Relaxed surfaces of Ir2Te3 (R-3c)

Miller indices refer to the conventional cell with roughly a = 6.8 Å, c = 17.5 Å. A slab's termination, or an adsorbate's site, needn't be the most stable one. Unless it was free, the lattice is the bulk crystal's, which may come from another functional.

A (01-12) slab (8 Ir and 12 Te atoms), relaxed in RPBE:
20
Lattice="6.8396 0 0 0 7.1511 0 0 0 22.1793" pbc="T T F"
Te 4.381 1.527 7.141
Te 5.878 5.102 7.141
Ir 6.726 2.609 7.778
Ir 3.533 6.185 7.778
Te 1.357 0.498 8.581
Te 2.063 4.074 8.581
Ir 3.447 2.022 9.674
Ir 6.812 5.597 9.674
Te 5.762 3.161 10.138
Te 4.497 6.737 10.138
Te 2.343 1.633 12.041
Te 1.077 5.209 12.041
Ir 0.027 2.773 12.505
Ir 3.393 6.348 12.505
Te 5.482 0.721 13.599
Te 4.777 4.296 13.599
Ir 3.306 2.185 14.401
Ir 0.114 5.76 14.401
Te 0.961 3.267 15.038
Te 2.458 6.843 15.038

A (01-12) slab with H added as an adsorbate (1 H, 8 Ir and 12 Te atoms), relaxed in RPBE with the first 10 atoms held:
21
Lattice="6.8396 0 0 0 7.1511 0 0 0 22.1793" pbc="T T F"
Te 4.381 1.527 5.891
Te 5.878 5.102 5.891
Ir 6.726 2.609 6.528
Ir 3.533 6.185 6.528
Te 1.357 0.498 7.331
Te 2.063 4.074 7.331
Ir 3.447 2.022 8.424
Ir 6.812 5.597 8.424
Te 5.762 3.161 8.888
Te 4.497 6.737 8.888
Te 2.327 1.704 10.802
Te 1.009 5.327 10.831
Ir 0.003 2.805 11.28
Ir 3.394 6.401 11.273
Te 5.434 0.789 12.405
Te 4.763 4.351 12.379
Ir 3.263 2.271 13.154
Ir 0.023 5.869 13.323
Te 0.908 3.32 13.808
Te 2.425 6.892 13.802
H 6.458 6.006 14.867

A (01-12) slab with O2H added as an adsorbate (1 H, 8 Ir, 2 O and 12 Te atoms), relaxed in RPBE with the first 10 atoms held:
23
Lattice="6.8396 0 0 0 7.1511 0 0 0 22.1793" pbc="T T F"
Te 4.381 1.527 5.891
Te 5.878 5.102 5.891
Ir 6.726 2.609 6.528
Ir 3.533 6.185 6.528
Te 1.357 0.498 7.331
Te 2.063 4.074 7.331
Ir 3.447 2.022 8.424
Ir 6.812 5.597 8.424
Te 5.762 3.161 8.888
Te 4.497 6.737 8.888
Te 1.097 5.248 10.782
Te 2.43 1.725 10.881
Ir 0.038 2.806 11.264
Ir 3.412 6.363 11.259
Te 5.506 0.735 12.343
Te 4.822 4.341 12.344
Ir 0.152 5.817 13.14
Ir 3.393 2.262 13.317
Te 0.97 3.305 13.782
Te 2.504 6.831 13.785
O 3.979 2.29 15.241
O 3.595 3.521 15.968
H 3.673 3.183 16.882
